Relaxed structures from a DFT study of Al on Si's site next to a vacancy of N in Si3N4 (P63/m)

They can include metastable forms and reference structures, such as a clean host or a free molecule. Learned potentials proposed many of the starting structures, and made any amorphous part.

A periodic cell (AlN95Si71, charge +2), relaxed in HSE06:
167
Lattice="0 -13.1593 0 11.3963 -6.5797 0 -3.7988 6.5797 11.6104" pbc="T T T"
N 8.614 -15.317 0.722
Si 5.385 -14.697 0.713
Si 10.021 -14.315 0.714
N 5.177 -12.976 0.708
N 1.357 -11.199 0.72
N 8.986 -11.179 0.736
Si -0.216 -10.482 0.711
Si 7.401 -10.488 0.729
N -0.003 -8.773 0.709
N 4.823 -8.777 0.733
Si 1.586 -8.105 0.712
Si 9.176 -8.08 0.729
Si 6.206 -7.723 0.726
N 1.413 -6.381 0.722
N 9.003 -6.364 0.73
N 5.173 -4.546 0.696
Si 3.577 -3.894 0.712
N 1.043 -2.186 0.712
N 3.792 -2.188 0.73
Si 2.43 -1.144 0.714
N 7.598 -8.777 0.852
Si 5.091 -12.05 2.144
Si 9.846 -11.663 2.145
N 6.196 -6.691 2.068
Si 8.962 -5.374 2.141
Si 6.021 -4.996 2.124
Si 0.282 -2.719 2.147
N 10.374 -17.552 2.169
Si 7.818 -15.789 2.177
N 6.22 -15.123 2.178
N 2.391 -13.369 2.179
N 10.002 -13.368 2.173
Si 2.172 -11.649 2.171
N 6.569 -11.081 2.157
N 3.764 -10.988 2.166
Si 3.982 -9.279 2.168
N 2.409 -8.563 2.164
N 10.095 -8.519 2.163
Si 1.406 -5.453 2.174
N 0.019 -4.404 2.19
N 2.78 -4.401 2.177
N 7.606 -4.34 2.189
N 8.612 -15.287 3.63
Si 5.391 -14.694 3.63
Si 10.035 -14.309 3.63
N 5.235 -12.952 3.629
N 1.345 -11.21 3.627
Si 7.324 -11.175 3.629
N 8.979 -11.241 3.629
Si -0.222 -10.477 3.627
N 0.001 -8.772 3.626
N 4.748 -8.814 3.628
Si 1.595 -8.117 3.627
Si 9.808 -7.796 3.628
Al 5.651 -7.302 3.629
N 1.434 -6.39 3.628
N 9.048 -6.331 3.628
N 5.166 -4.673 3.629
Si 3.592 -3.92 3.63
N 3.801 -2.203 3.631
N 0.994 -2.145 3.628
Si 2.433 -1.15 3.628
Si 5.092 -12.05 5.114
Si 2.172 -11.65 5.083
N 6.569 -11.081 5.101
N 3.764 -10.988 5.089
Si 3.982 -9.279 5.088
N 2.41 -8.562 5.089
N -1.395 -6.788 5.087
Si 1.406 -5.453 5.083
Si 8.962 -5.374 5.116
Si -1.551 -5.083 5.115
Si 6.021 -4.996 5.134
N 0.019 -4.404 5.066
N 2.78 -4.401 5.084
N 7.606 -4.34 5.072
Si 0.282 -2.719 5.11
Si 7.818 -2.63 5.083
N 6.219 -1.965 5.083
N -1.301 -1.939 5.094
N 2.392 -0.211 5.077
N -1.022 2.187 5.083
N 6.196 -6.691 5.189
N 7.598 -8.776 6.405
N 8.612 -15.314 6.538
N 5.179 -12.977 6.549
N 1.357 -11.2 6.533
N 8.986 -11.177 6.524
Si -0.216 -10.481 6.542
Si 7.401 -10.488 6.529
N -0.003 -8.772 6.539
N 4.825 -8.779 6.523
Si 1.587 -8.105 6.541
Si 9.176 -8.079 6.528
Si -1.374 -7.734 6.546
Si 6.206 -7.724 6.531
N 1.413 -6.38 6.535
N 9.001 -6.364 6.527
Si 3.576 -3.894 6.549
N 1.042 -2.187 6.544
N 3.792 -2.189 6.535
Si 5.384 -1.539 6.548
Si 2.429 -1.145 6.541
N 5.173 -4.546 6.563
Si 5.173 -12.008 7.989
N 3.798 -10.969 7.982
N 6.583 -10.987 7.965
Si 4.012 -9.255 7.984
N 2.429 -8.553 7.984
N -1.407 -6.778 7.986
N 6.187 -6.79 7.992
Si 1.379 -5.428 7.985
Si -1.587 -5.059 7.993
Si 6.003 -5.061 7.994
N -0.002 -4.386 7.973
N 2.774 -4.403 7.993
N 7.595 -4.387 7.982
Si 0.209 -2.674 7.99
Si 7.807 -2.672 7.986
N -1.381 -1.968 7.963
N 6.223 -1.971 7.994
N 2.389 -0.203 7.983
Si -2.422 1.158 7.994
Si 2.205 1.52 7.983
N -1.027 2.179 7.985
Si 7.383 -10.485 9.425
N -0.001 -8.77 9.437
N 4.82 -8.76 9.435
N 7.596 -8.773 9.402
Si 1.592 -8.1 9.432
Si -1.38 -7.731 9.435
Si 6.214 -7.734 9.435
N 1.41 -6.375 9.432
N -2.429 -4.605 9.431
N 5.168 -4.611 9.443
Si 3.585 -3.908 9.443
N 1.014 -2.174 9.433
Si -2.21 -1.521 9.427
Si 5.387 -1.52 9.442
Si 2.414 -1.153 9.431
N -2.392 0.201 9.434
N 5.211 0.203 9.436
N 1.368 1.969 9.427
Si -0.214 2.675 9.433
N -2.785 4.412 9.434
N 3.796 -2.194 9.462
Si 5.175 -12.001 10.875
N 3.796 -10.969 10.891
N 6.572 -10.98 10.875
Si 4.009 -9.253 10.882
N 2.429 -8.547 10.881
N -1.413 -6.778 10.882
N 6.193 -6.782 10.885
Si 1.374 -5.428 10.877
Si -1.594 -5.057 10.881
Si 6.011 -5.063 10.879
N -0.002 -4.387 10.883
N 2.783 -4.405 10.904
N 7.597 -4.386 10.892
Si 0.211 -2.674 10.884
Si 7.808 -2.673 10.877
N -1.375 -1.975 10.876
N 6.216 -1.97 10.904
N 2.39 -0.211 10.875
Si -2.419 1.151 10.882
Si 2.204 1.519 10.873
N -1.025 2.175 10.881

A periodic cell (AlN95Si71), relaxed in HSE06:
167
Lattice="0 -13.1593 0 11.3963 -6.5797 0 -3.7988 6.5797 11.6104" pbc="T T T"
N 8.618 -15.329 0.726
Si 5.379 -14.684 0.722
Si 10.023 -14.309 0.728
N 5.181 -12.968 0.712
N 1.37 -11.192 0.728
N 8.971 -11.192 0.718
Si -0.21 -10.485 0.732
Si 7.375 -10.507 0.707
N 0.008 -8.772 0.732
N 4.813 -8.74 0.717
Si 1.602 -8.099 0.732
Si 9.178 -8.099 0.724
Si 6.219 -7.738 0.72
N 1.41 -6.377 0.726
N 9.006 -6.375 0.727
N 5.171 -4.629 0.729
Si 3.586 -3.917 0.727
N 0.996 -2.156 0.733
N 3.79 -2.203 0.726
Si 2.415 -1.154 0.729
N 7.593 -8.781 0.771
N 6.516 -10.967 2.088
N 10.375 -17.564 2.182
Si 7.808 -15.821 2.178
N 6.22 -15.128 2.176
N 2.389 -13.364 2.179
N 9.994 -13.36 2.175
Si 5.167 -12.005 2.159
Si 2.201 -11.64 2.181
Si 9.806 -11.631 2.182
N 3.784 -10.965 2.182
Si 4.036 -9.261 2.176
N 9.98 -8.557 2.19
N 2.452 -8.539 2.185
N 6.234 -6.794 2.178
Si 1.377 -5.424 2.175
Si 8.974 -5.42 2.173
Si 6.015 -5.062 2.178
N 0.006 -4.38 2.162
N 2.782 -4.41 2.177
N 7.599 -4.38 2.178
Si 0.193 -2.669 2.183
N 8.617 -15.325 3.629
Si 5.386 -14.667 3.628
Si 10.023 -14.303 3.629
N 5.209 -12.944 3.628
N 1.361 -11.194 3.63
N 9.023 -11.16 3.628
Si -0.215 -10.481 3.632
Al 7.338 -10.503 3.628
N 0.006 -8.769 3.629
N 4.9 -8.773 3.627
Si 1.599 -8.096 3.627
Si 9.126 -8.098 3.629
Si 6.311 -7.738 3.627
N 1.402 -6.373 3.626
N 8.991 -6.372 3.63
N 5.172 -4.624 3.626
Si 3.59 -3.909 3.625
N 1 -2.159 3.628
N 3.797 -2.193 3.628
Si 2.416 -1.153 3.628
Si 5.166 -12.004 5.097
Si 2.2 -11.639 5.079
N 3.784 -10.965 5.077
Si 4.036 -9.261 5.079
N 2.452 -8.54 5.069
N -1.403 -6.78 5.082
N 6.234 -6.794 5.076
Si 1.377 -5.424 5.077
Si 8.974 -5.42 5.087
Si -1.59 -5.052 5.074
Si 6.016 -5.062 5.074
N 0.006 -4.38 5.092
N 2.782 -4.41 5.072
N 7.599 -4.38 5.078
Si 0.193 -2.669 5.073
Si 7.809 -2.662 5.08
N -1.416 -1.977 5.067
N 6.22 -1.968 5.081
N 2.389 -0.204 5.079
N -1.021 2.175 5.082
N 6.516 -10.967 5.167
N 8.618 -15.329 6.533
N 5.181 -12.968 6.544
N 1.368 -11.193 6.533
N 8.971 -11.191 6.537
Si -0.212 -10.485 6.534
Si 7.375 -10.507 6.548
N 0.007 -8.772 6.525
N 7.594 -8.781 6.484
N 4.813 -8.74 6.537
Si 1.601 -8.1 6.523
Si 9.178 -8.099 6.534
Si -1.373 -7.729 6.53
Si 6.219 -7.738 6.534
N 1.41 -6.378 6.525
N 9.007 -6.375 6.533
N 5.172 -4.628 6.522
Si 3.587 -3.917 6.522
N 0.996 -2.156 6.522
N 3.791 -2.203 6.531
Si 5.38 -1.524 6.534
Si 2.415 -1.154 6.528
Si 5.177 -12.01 7.987
N 3.799 -10.966 7.984
N 6.58 -10.991 8.009
Si 4.009 -9.251 7.985
N 2.425 -8.552 7.98
N -1.404 -6.786 7.985
N 6.201 -6.789 7.98
Si 1.377 -5.43 7.977
Si -1.591 -5.062 7.984
Si 6.012 -5.065 7.978
N 0.001 -4.387 7.984
N 2.78 -4.412 7.97
N 7.6 -4.387 7.978
Si 0.206 -2.673 7.978
Si 7.809 -2.671 7.983
N -1.382 -1.973 7.98
N 6.221 -1.976 7.983
N 2.39 -0.207 7.981
Si -2.418 1.153 7.985
Si 2.209 1.518 7.982
N -1.019 2.174 7.984
Si 7.39 -10.492 9.446
N -0.002 -8.776 9.434
N 7.597 -8.776 9.427
N 4.815 -8.749 9.435
Si 1.588 -8.102 9.43
Si -1.38 -7.733 9.436
Si 6.22 -7.735 9.435
N 1.404 -6.38 9.426
N -2.422 -4.612 9.44
N 5.175 -4.616 9.425
Si 3.589 -3.915 9.418
N 1.014 -2.17 9.427
N 3.797 -2.198 9.439
Si -2.21 -1.521 9.436
Si 5.386 -1.522 9.434
Si 2.419 -1.156 9.429
N -2.39 0.202 9.434
N 5.205 0.201 9.44
N 1.372 1.964 9.435
Si -0.212 2.67 9.436
N -2.785 4.409 9.437
Si 5.179 -12.006 10.886
N 3.8 -10.966 10.888
N 6.578 -10.985 10.895
Si 4.01 -9.25 10.887
N 2.422 -8.556 10.883
N -1.409 -6.786 10.888
N 6.197 -6.786 10.883
Si 1.379 -5.431 10.878
Si -1.588 -5.062 10.89
Si 6.007 -5.062 10.883
N 0.002 -4.386 10.887
N 2.782 -4.413 10.856
N 7.598 -4.387 10.88
Si 0.211 -2.673 10.88
Si 7.803 -2.672 10.888
N -1.373 -1.971 10.885
N 6.215 -1.974 10.888
N 2.4 -0.209 10.883
Si -2.422 1.15 10.886
Si 2.212 1.516 10.884
N -1.019 2.169 10.886

A periodic cell (AlN95Si71, charge -1, net moment 1 μB), relaxed in HSE06:
167
Lattice="0 -13.1593 0 11.3963 -6.5797 0 -3.7988 6.5797 11.6104" pbc="T T T"
N 8.609 -15.333 0.726
Si 5.393 -14.665 0.731
Si 10.005 -14.305 0.727
N 5.206 -12.947 0.728
N 1.362 -11.197 0.726
N 8.974 -11.186 0.721
Si -0.222 -10.49 0.729
Si 7.379 -10.493 0.73
N -0.019 -8.775 0.714
N 4.795 -8.731 0.729
Si 1.57 -8.103 0.718
Si 9.207 -8.094 0.73
Si 6.218 -7.74 0.745
N 1.409 -6.379 0.722
N 9.006 -6.372 0.72
N 5.173 -4.62 0.73
Si 3.592 -3.908 0.729
N 1.044 -2.187 0.713
N 3.808 -2.193 0.727
Si 2.43 -1.153 0.724
N 7.614 -8.768 0.778
N 6.527 -10.906 2.123
N 10.367 -17.571 2.179
Si 7.805 -15.838 2.178
N 6.228 -15.122 2.179
N 2.384 -13.368 2.177
N 9.983 -13.358 2.175
Si 5.201 -11.964 2.177
Si 2.199 -11.644 2.18
Si 9.797 -11.62 2.199
N 3.778 -10.967 2.176
Si 3.972 -9.253 2.173
N 2.38 -8.567 2.164
N 10.084 -8.514 2.154
N 6.194 -6.797 2.19
Si 1.381 -5.43 2.176
Si 8.97 -5.444 2.184
Si 6.007 -5.077 2.184
N 0.014 -4.39 2.159
N 2.787 -4.409 2.178
N 7.595 -4.394 2.178
Si 0.239 -2.682 2.171
N 8.612 -15.337 3.627
Si 5.397 -14.65 3.629
Si 10.005 -14.303 3.627
N 5.216 -12.931 3.629
N 1.354 -11.202 3.631
N 9.01 -11.141 3.627
Si -0.225 -10.488 3.63
Al 7.378 -10.181 3.627
N -0.019 -8.774 3.629
N 4.675 -8.683 3.63
Si 9.191 -8.169 3.627
Si 1.574 -8.106 3.629
Si 6.193 -7.812 3.629
N 1.413 -6.38 3.629
N 9.001 -6.406 3.628
N 5.171 -4.614 3.628
Si 3.593 -3.902 3.628
N 1.046 -2.195 3.629
N 3.811 -2.187 3.629
Si 2.428 -1.154 3.63
Si 5.201 -11.964 5.08
Si 2.198 -11.645 5.081
N 3.777 -10.967 5.084
N 6.526 -10.906 5.131
Si 3.971 -9.253 5.086
N 2.38 -8.567 5.095
N -1.414 -6.778 5.079
N 6.193 -6.798 5.067
Si 1.382 -5.43 5.082
Si 8.97 -5.445 5.072
Si 6.008 -5.078 5.071
Si -1.6 -5.04 5.056
N 0.014 -4.39 5.098
N 2.787 -4.409 5.078
N 7.595 -4.395 5.076
Si 0.239 -2.681 5.087
Si 7.805 -2.679 5.077
N 6.228 -1.962 5.079
N -1.313 -1.935 5.1
N 2.384 -0.209 5.083
N -1.029 2.168 5.081
N 8.61 -15.334 6.528
N 5.205 -12.947 6.529
N 1.36 -11.198 6.536
N 8.974 -11.185 6.533
Si -0.222 -10.49 6.532
Si 7.378 -10.493 6.525
N -0.02 -8.775 6.542
N 7.613 -8.768 6.477
N 4.794 -8.732 6.531
Si 1.569 -8.103 6.541
Si 9.207 -8.095 6.523
Si -1.391 -7.725 6.526
Si 6.217 -7.74 6.513
N 1.409 -6.378 6.537
N 9.006 -6.373 6.535
N 5.174 -4.619 6.525
Si 3.594 -3.908 6.526
N 1.044 -2.186 6.545
N 3.81 -2.193 6.533
Si 5.395 -1.505 6.528
Si 2.431 -1.153 6.536
Si 5.183 -11.998 7.977
N 3.797 -10.961 7.984
N 6.583 -10.977 7.997
Si 4.004 -9.245 7.981
N 2.413 -8.554 7.989
N -1.411 -6.781 7.982
N 6.197 -6.791 7.973
Si 1.381 -5.425 7.984
Si -1.592 -5.055 7.977
Si 6.01 -5.067 7.976
N 0.003 -4.385 7.992
N 2.785 -4.407 7.977
N 7.597 -4.386 7.979
Si 0.218 -2.672 7.986
Si 7.808 -2.672 7.98
N -1.366 -1.965 7.983
N 6.227 -1.963 7.981
N 2.398 -0.203 7.989
Si -2.422 1.153 7.982
Si 2.209 1.52 7.984
N -1.022 2.173 7.988
Si 7.389 -10.487 9.438
N -0.002 -8.772 9.439
N 7.597 -8.771 9.421
N 4.812 -8.747 9.434
Si 1.587 -8.095 9.44
Si -1.379 -7.729 9.432
Si 6.217 -7.732 9.428
N 1.409 -6.372 9.437
N -2.423 -4.609 9.437
N 5.177 -4.613 9.426
Si 3.594 -3.909 9.427
N 1.018 -2.166 9.439
N 3.805 -2.192 9.442
Si -2.209 -1.519 9.428
Si 5.394 -1.513 9.433
Si 2.424 -1.153 9.441
N -2.391 0.205 9.433
N 5.206 0.209 9.431
N 1.371 1.963 9.438
Si -0.212 2.672 9.437
N -2.778 4.407 9.429
Si 5.176 -12.005 10.884
N 3.796 -10.965 10.883
N 6.575 -10.984 10.885
Si 4.007 -9.251 10.885
N 2.425 -8.545 10.888
N -1.404 -6.781 10.883
N 6.187 -6.784 10.88
Si 1.386 -5.418 10.89
Si -1.588 -5.057 10.888
Si 6.006 -5.058 10.888
N 0.001 -4.381 10.889
N 2.787 -4.398 10.867
N 7.599 -4.387 10.876
Si 0.208 -2.665 10.889
Si 7.815 -2.674 10.882
N -1.384 -1.974 10.881
N 6.233 -1.963 10.88
N 2.4 -0.211 10.895
Si -2.42 1.153 10.885
Si 2.209 1.512 10.89
N -1.016 2.17 10.888

A periodic cell (AlN95Si71, charge +2), relaxed in DD-r2SCAN (24.8% exact exchange):
167
Lattice="0 -13.1054 0 11.3496 -6.5527 0 -3.7832 6.5527 11.5686" pbc="T T T"
N 8.579 -15.255 0.72
Si 5.364 -14.633 0.711
Si 9.981 -14.258 0.712
N 5.158 -12.919 0.706
N 1.356 -11.154 0.717
N 8.954 -11.134 0.733
Si -0.21 -10.439 0.709
Si 7.375 -10.446 0.727
N -0.001 -8.737 0.708
N 4.803 -8.742 0.73
Si 1.581 -8.07 0.71
Si 9.141 -8.044 0.727
Si 6.181 -7.694 0.724
N 1.409 -6.353 0.719
N 8.968 -6.336 0.727
N 5.157 -4.529 0.694
Si 3.568 -3.878 0.71
N 1.037 -2.178 0.71
N 3.779 -2.178 0.728
Si 2.42 -1.141 0.712
N 7.57 -8.741 0.85
Si 5.075 -11.999 2.138
Si 9.81 -11.615 2.137
N 6.172 -6.666 2.061
Si 8.928 -5.349 2.133
Si 5.999 -4.977 2.117
Si 0.282 -2.707 2.14
N 10.335 -17.479 2.162
Si 7.785 -15.723 2.169
N 6.195 -15.058 2.17
N 2.381 -13.317 2.171
N 9.963 -13.314 2.166
Si 2.166 -11.605 2.164
N 6.547 -11.034 2.152
N 3.751 -10.943 2.158
Si 3.966 -9.242 2.16
N 2.401 -8.527 2.157
N 10.054 -8.482 2.158
Si 1.405 -5.429 2.167
N 0.023 -4.386 2.181
N 2.775 -4.383 2.169
N 7.576 -4.321 2.18
N 8.577 -15.225 3.617
Si 5.369 -14.631 3.617
Si 9.994 -14.251 3.617
N 5.206 -12.899 3.616
N 1.344 -11.164 3.614
N 8.949 -11.189 3.616
Si 7.302 -11.114 3.616
Si -0.217 -10.434 3.614
N 4.73 -8.781 3.615
N 0.003 -8.736 3.613
Si 1.589 -8.081 3.614
Si 9.755 -7.765 3.615
Al 5.635 -7.279 3.615
N 1.43 -6.361 3.616
N 9.007 -6.303 3.615
N 5.151 -4.65 3.616
Si 3.582 -3.904 3.617
N 3.788 -2.194 3.618
N 0.997 -2.145 3.615
Si 2.425 -1.148 3.615
N 0.022 -4.385 5.049
Si 5.075 -11.999 5.094
Si 2.166 -11.605 5.065
N 6.548 -11.035 5.08
N 3.751 -10.944 5.071
Si 3.967 -9.242 5.07
N 2.402 -8.526 5.07
N -1.387 -6.761 5.068
Si 1.405 -5.429 5.065
Si 8.928 -5.349 5.098
Si -1.54 -5.062 5.096
Si 5.999 -4.978 5.115
N 2.775 -4.383 5.066
N 7.576 -4.321 5.054
Si 0.281 -2.707 5.09
Si 7.785 -2.617 5.065
N 6.194 -1.954 5.065
N -1.296 -1.928 5.073
N 2.382 -0.213 5.059
N -1.015 2.179 5.064
N 6.171 -6.665 5.17
N 7.57 -8.741 6.381
N 8.577 -15.252 6.514
N 5.16 -12.92 6.525
N 1.356 -11.155 6.51
N 8.954 -11.132 6.5
Si -0.21 -10.439 6.518
Si 7.375 -10.446 6.505
N 0 -8.736 6.515
N 4.806 -8.745 6.5
Si 1.582 -8.069 6.517
Si 9.14 -8.043 6.504
Si -1.368 -7.704 6.522
Si 6.181 -7.694 6.506
N 1.41 -6.351 6.511
N 8.966 -6.335 6.504
N 5.156 -4.529 6.539
Si 3.567 -3.879 6.526
N 1.037 -2.179 6.52
N 3.779 -2.18 6.512
Si 5.363 -1.529 6.524
Si 2.419 -1.143 6.517
N 6.56 -10.94 7.936
N 0.001 -4.368 7.945
N -1.376 -1.959 7.934
Si 5.156 -11.957 7.96
N 3.784 -10.924 7.954
Si 3.995 -9.216 7.956
N 2.418 -8.517 7.955
N -1.398 -6.752 7.957
N 6.164 -6.764 7.963
Si 1.377 -5.404 7.957
Si -1.578 -5.041 7.964
Si 5.982 -5.043 7.965
N 2.767 -4.383 7.964
N 7.566 -4.369 7.953
Si 0.207 -2.662 7.961
Si 7.775 -2.66 7.958
N 6.197 -1.962 7.965
N 2.382 -0.205 7.954
Si -2.408 1.155 7.965
Si 2.199 1.511 7.954
N -1.019 2.172 7.956
Si 7.357 -10.443 9.392
N 0.001 -8.734 9.402
N 4.8 -8.725 9.401
N 7.567 -8.737 9.368
Si 1.586 -8.064 9.399
Si -1.373 -7.701 9.401
Si 6.189 -7.704 9.401
N 1.406 -6.346 9.398
N -2.415 -4.587 9.397
N 5.151 -4.593 9.409
Si 3.575 -3.893 9.409
N 1.01 -2.166 9.399
N 3.782 -2.185 9.429
Si -2.199 -1.512 9.393
Si 5.366 -1.511 9.408
Si 2.404 -1.15 9.397
N -2.38 0.203 9.4
N 5.192 0.205 9.402
N 1.367 1.96 9.393
Si -0.208 2.664 9.399
N -2.774 4.392 9.4
Si 5.158 -11.949 10.836
N 6.55 -10.934 10.836
Si 3.992 -9.214 10.843
N 2.419 -8.511 10.842
N -1.405 -6.753 10.843
N 6.17 -6.756 10.846
Si 1.372 -5.404 10.838
Si -1.585 -5.039 10.842
Si 5.99 -5.044 10.84
N 0 -4.369 10.844
Si 0.21 -2.663 10.845
Si 7.775 -2.662 10.838
N -1.369 -1.966 10.837
N 2.382 -0.212 10.837
Si -2.405 1.148 10.843
Si 2.198 1.51 10.834
N -1.017 2.168 10.842
N 3.783 -10.923 10.852
N 2.776 -4.385 10.865
N 7.568 -4.368 10.853
N 6.19 -1.96 10.866

A periodic cell (AlN95Si71), relaxed in DD-r2SCAN (24.8% exact exchange):
167
Lattice="0 -13.1054 0 11.3496 -6.5527 0 -3.7832 6.5527 11.5686" pbc="T T T"
N 8.58 -15.266 0.724
Si 5.356 -14.62 0.72
Si 9.98 -14.251 0.726
N 5.159 -12.911 0.71
N 1.366 -11.146 0.726
N 8.936 -11.146 0.716
Si 7.347 -10.463 0.705
Si -0.207 -10.441 0.73
N 0.008 -8.735 0.73
N 4.791 -8.705 0.716
Si 1.594 -8.062 0.73
Si 9.139 -8.062 0.721
Si 6.191 -7.707 0.717
N 1.404 -6.347 0.724
N 8.968 -6.345 0.726
N 5.151 -4.609 0.727
Si 3.574 -3.899 0.725
N 3.774 -2.193 0.724
N 0.989 -2.148 0.731
Si 2.402 -1.15 0.727
N 7.561 -8.743 0.764
N 6.491 -10.921 2.081
N 10.334 -17.489 2.175
Si 7.773 -15.755 2.17
N 6.191 -15.063 2.168
N 2.379 -13.31 2.172
N 9.953 -13.306 2.168
Si 5.147 -11.952 2.151
Si 2.192 -11.593 2.174
Si 9.767 -11.585 2.175
N 3.768 -10.919 2.175
Si 4.016 -9.221 2.168
N 2.439 -8.501 2.178
N 9.935 -8.52 2.183
N 6.207 -6.767 2.17
Si 1.372 -5.398 2.168
Si 8.939 -5.394 2.165
Si 5.991 -5.042 2.171
N 0.005 -4.36 2.155
N 2.772 -4.389 2.17
N 7.567 -4.36 2.17
Si 0.189 -2.656 2.176
N 8.58 -15.262 3.616
Si 5.363 -14.603 3.615
Si 9.979 -14.245 3.616
N 5.186 -12.888 3.616
N 1.358 -11.148 3.618
N 8.988 -11.117 3.616
Al 7.31 -10.467 3.615
Si -0.211 -10.437 3.619
N 0.006 -8.732 3.616
N 4.877 -8.738 3.615
Si 1.591 -8.058 3.615
Si 9.089 -8.058 3.616
Si 6.28 -7.706 3.614
N 1.396 -6.342 3.614
N 8.955 -6.341 3.617
N 5.153 -4.605 3.614
Si 3.577 -3.892 3.613
N 3.78 -2.183 3.615
N 0.993 -2.149 3.615
Si 2.403 -1.148 3.616
N -1.414 -1.967 5.05
Si 5.146 -11.952 5.079
Si 2.192 -11.593 5.061
N 3.768 -10.919 5.059
N 6.491 -10.921 5.149
Si 4.016 -9.22 5.062
N 2.439 -8.502 5.052
N -1.397 -6.754 5.065
N 6.208 -6.767 5.059
Si 1.372 -5.398 5.06
Si 8.939 -5.394 5.07
Si -1.583 -5.033 5.057
Si 5.992 -5.042 5.056
N 0.005 -4.36 5.075
N 2.772 -4.39 5.054
N 7.568 -4.361 5.061
Si 0.189 -2.656 5.055
Si 7.773 -2.649 5.063
N 6.192 -1.957 5.063
N 2.379 -0.204 5.061
N -1.015 2.169 5.064
N 8.58 -15.266 6.51
N 5.158 -12.911 6.521
N 1.365 -11.147 6.51
N 8.936 -11.145 6.514
Si 7.347 -10.463 6.525
Si -0.208 -10.441 6.511
N 0.007 -8.735 6.502
N 4.791 -8.705 6.514
N 7.562 -8.743 6.466
Si 1.593 -8.062 6.5
Si 9.139 -8.062 6.512
Si -1.37 -7.698 6.508
Si 6.191 -7.707 6.511
N 1.403 -6.347 6.502
N 8.969 -6.345 6.51
N 5.152 -4.609 6.5
Si 3.575 -3.9 6.499
N 3.774 -2.193 6.507
N 0.99 -2.147 6.499
Si 5.356 -1.514 6.511
Si 2.402 -1.15 6.505
Si 1.372 -5.405 7.949
Si 5.988 -5.045 7.95
N 2.77 -4.391 7.942
N 7.568 -4.367 7.95
Si 0.202 -2.66 7.95
Si 5.157 -11.957 7.96
N 3.783 -10.919 7.956
N 6.555 -10.944 7.981
Si 3.989 -9.212 7.957
N 2.412 -8.514 7.952
N -1.399 -6.759 7.957
N 6.175 -6.762 7.953
Si -1.584 -5.042 7.956
N 0 -4.367 7.956
Si 7.774 -2.658 7.955
N -1.379 -1.962 7.952
N 6.193 -1.965 7.955
N 2.38 -0.207 7.952
Si -2.407 1.152 7.957
Si 2.2 1.511 7.954
N -1.014 2.168 7.956
Si 7.361 -10.448 9.413
N -0.003 -8.739 9.4
N 4.793 -8.714 9.402
N 7.566 -8.739 9.395
Si 1.58 -8.065 9.397
Si -1.376 -7.702 9.402
Si 6.192 -7.704 9.401
N 1.397 -6.35 9.393
N -2.411 -4.593 9.407
N 5.155 -4.596 9.391
Si 3.577 -3.898 9.384
N 1.007 -2.161 9.394
N 3.781 -2.188 9.404
Si -2.203 -1.511 9.402
Si 5.362 -1.512 9.4
Si 2.407 -1.152 9.396
N -2.382 0.205 9.4
N 5.182 0.204 9.407
N 1.368 1.957 9.402
Si -0.209 2.66 9.402
N -2.776 4.391 9.404
Si 5.159 -11.953 10.848
N 3.784 -10.92 10.849
Si 3.99 -9.21 10.848
N 2.409 -8.518 10.845
N -1.404 -6.759 10.849
N 6.171 -6.759 10.844
Si 1.374 -5.406 10.839
Si 5.983 -5.042 10.844
N 0.001 -4.367 10.848
N 2.772 -4.392 10.817
N 7.566 -4.367 10.842
Si 0.207 -2.66 10.842
Si 7.768 -2.659 10.849
N -1.37 -1.96 10.846
N 6.187 -1.963 10.849
N 2.389 -0.209 10.844
Si -2.411 1.149 10.847
Si 2.203 1.508 10.845
N -1.014 2.163 10.847
N 6.553 -10.937 10.857
Si -1.581 -5.042 10.851
